Relaxed structures from a DFT study of atomic Sc adsorbed on Sc/Si-terminated ScSi(010) (axes c < a < b)

They can include metastable forms and reference structures, such as a clean host or a free molecule. Learned potentials proposed many of the starting structures, and made any amorphous part.

A slab (Sc33Si32, net moment 1.2 μB), relaxed in rev-vdW-DF2 with the first 32 atoms held:
65
Lattice="10.8048 0 0 -0.896 10.7675 0 0 0 22.5" pbc="T T F"
Sc 0.619 0.673 6
Sc 6.022 0.673 6
Sc 3.096 3.365 6
Sc 8.499 3.365 6
Sc 0.171 6.057 6
Sc 5.574 6.057 6
Sc 2.648 8.749 6
Sc 8.051 8.749 6
Si 3.321 0.673 6.562
Si 8.723 0.673 6.562
Si 0.395 3.365 6.562
Si 5.798 3.365 6.562
Si 2.873 6.057 6.562
Si 8.275 6.057 6.562
Si -0.053 8.749 6.562
Si 5.35 8.749 6.562
Si 4.559 2.019 8.182
Si 9.961 2.019 8.182
Si 1.634 4.711 8.182
Si 7.036 4.711 8.182
Si 4.111 7.403 8.182
Si 9.514 7.403 8.182
Si 1.186 10.095 8.182
Si 6.588 10.095 8.182
Sc 1.858 2.019 8.744
Sc 7.26 2.019 8.744
Sc 4.335 4.711 8.744
Sc 9.738 4.711 8.744
Sc 1.41 7.403 8.744
Sc 6.812 7.403 8.744
Sc 3.887 10.095 8.744
Sc 9.289 10.095 8.744
Sc 4.56 2.02 10.943
Sc 9.961 2.019 10.934
Sc 1.639 4.703 10.943
Sc 7.043 4.704 10.934
Sc 4.119 7.395 10.931
Sc 9.512 7.401 10.943
Sc 1.185 10.095 10.931
Sc 6.596 10.09 10.943
Si 1.863 2.017 11.513
Si 7.258 2.01 11.492
Si 4.338 4.705 11.513
Si 9.747 4.713 11.492
Si 1.41 7.394 11.47
Si 6.818 7.401 11.513
Si 3.895 10.095 11.47
Si 9.291 10.09 11.513
Si 2.653 8.745 13.058
Si 0.612 0.68 13.155
Si 6.023 0.667 13.157
Si 3.1 3.361 13.174
Si 8.503 3.362 13.154
Si 5.588 6.044 13.154
Si 0.178 6.056 13.157
Si 8.055 8.746 13.174
Sc 3.314 0.61 13.635
Sc 8.714 0.674 13.584
Sc 5.806 3.35 13.584
Sc 0.394 3.374 13.584
Sc 8.291 6.05 13.584
Sc 2.886 6.112 13.635
Sc 5.295 8.73 13.635
Sc 0.01 8.761 13.634
Sc 2.651 8.745 15.631

A slab (Sc33Si32, net moment 1.1 μB), relaxed in rev-vdW-DF2 with the first 32 atoms held:
65
Lattice="10.8048 0 0 -0.896 10.7675 0 0 0 22.5" pbc="T T F"
Sc 0.619 0.673 6
Sc 6.022 0.673 6
Sc 3.096 3.365 6
Sc 8.499 3.365 6
Sc 0.171 6.057 6
Sc 5.574 6.057 6
Sc 2.648 8.749 6
Sc 8.051 8.749 6
Si 3.321 0.673 6.562
Si 8.723 0.673 6.562
Si 0.395 3.365 6.562
Si 5.798 3.365 6.562
Si 2.873 6.057 6.562
Si 8.275 6.057 6.562
Si -0.053 8.749 6.562
Si 5.35 8.749 6.562
Si 4.559 2.019 8.182
Si 9.961 2.019 8.182
Si 1.634 4.711 8.182
Si 7.036 4.711 8.182
Si 4.111 7.403 8.182
Si 9.514 7.403 8.182
Si 1.186 10.095 8.182
Si 6.588 10.095 8.182
Sc 1.858 2.019 8.744
Sc 7.26 2.019 8.744
Sc 4.335 4.711 8.744
Sc 9.738 4.711 8.744
Sc 1.41 7.403 8.744
Sc 6.812 7.403 8.744
Sc 3.887 10.095 8.744
Sc 9.289 10.095 8.744
Sc 4.552 2.018 10.944
Sc 9.963 2.015 10.932
Sc 1.639 4.709 10.944
Sc 7.033 4.712 10.932
Sc 4.107 7.404 10.935
Sc 9.512 7.408 10.944
Sc 1.187 10.091 10.935
Sc 6.588 10.088 10.944
Si 1.857 2.02 11.513
Si 7.254 2.012 11.472
Si 4.334 4.707 11.513
Si 9.742 4.716 11.473
Si 1.404 7.396 11.494
Si 6.814 7.402 11.513
Si 3.891 10.098 11.493
Si 9.286 10.093 11.513
Si 8.498 3.364 13.06
Si 0.625 0.664 13.155
Si 6.021 0.672 13.156
Si 3.096 3.363 13.173
Si 0.169 6.055 13.158
Si 5.565 6.062 13.155
Si 2.647 8.747 13.152
Si 8.049 8.748 13.173
Sc 3.328 0.667 13.583
Sc 8.728 0.73 13.632
Sc 0.337 3.35 13.633
Sc 5.854 3.375 13.632
Sc 8.265 5.998 13.633
Sc 2.863 6.06 13.584
Sc -0.048 8.739 13.584
Sc 5.343 8.756 13.583
Sc 8.504 3.369 15.631

A slab (Sc33Si32, net moment 1.2 μB), relaxed in rev-vdW-DF2 with the first 32 atoms held:
65
Lattice="10.8048 0 0 -0.896 10.7675 0 0 0 22.5" pbc="T T F"
Sc 0.619 0.673 6
Sc 6.022 0.673 6
Sc 3.096 3.365 6
Sc 8.499 3.365 6
Sc 0.171 6.057 6
Sc 5.574 6.057 6
Sc 2.648 8.749 6
Sc 8.051 8.749 6
Si 3.321 0.673 6.562
Si 8.723 0.673 6.562
Si 0.395 3.365 6.562
Si 5.798 3.365 6.562
Si 2.873 6.057 6.562
Si 8.275 6.057 6.562
Si -0.053 8.749 6.562
Si 5.35 8.749 6.562
Si 4.559 2.019 8.182
Si 9.961 2.019 8.182
Si 1.634 4.711 8.182
Si 7.036 4.711 8.182
Si 4.111 7.403 8.182
Si 9.514 7.403 8.182
Si 1.186 10.095 8.182
Si 6.588 10.095 8.182
Sc 1.858 2.019 8.744
Sc 7.26 2.019 8.744
Sc 4.335 4.711 8.744
Sc 9.738 4.711 8.744
Sc 1.41 7.403 8.744
Sc 6.812 7.403 8.744
Sc 3.887 10.095 8.744
Sc 9.289 10.095 8.744
Sc 4.553 2.018 10.944
Sc 9.964 2.017 10.932
Sc 1.641 4.71 10.944
Sc 7.034 4.713 10.932
Sc 4.108 7.405 10.935
Sc 9.512 7.409 10.944
Sc 1.188 10.092 10.935
Sc 6.588 10.089 10.944
Si 1.858 2.021 11.513
Si 7.255 2.013 11.472
Si 4.335 4.708 11.513
Si 9.743 4.717 11.473
Si 1.405 7.397 11.493
Si 6.814 7.403 11.513
Si 3.891 10.099 11.495
Si 9.286 10.095 11.513
Si 8.498 3.364 13.06
Si 0.627 0.666 13.154
Si 6.023 0.674 13.16
Si 3.096 3.364 13.173
Si 0.171 6.056 13.157
Si 5.566 6.064 13.154
Si 2.647 8.748 13.154
Si 8.05 8.748 13.173
Sc 3.33 0.667 13.584
Sc 8.73 0.73 13.631
Sc 0.338 3.351 13.634
Sc 5.854 3.377 13.63
Sc 8.266 5.998 13.634
Sc 2.863 6.06 13.584
Sc -0.049 8.74 13.584
Sc 5.343 8.757 13.584
Sc 8.498 3.365 15.634
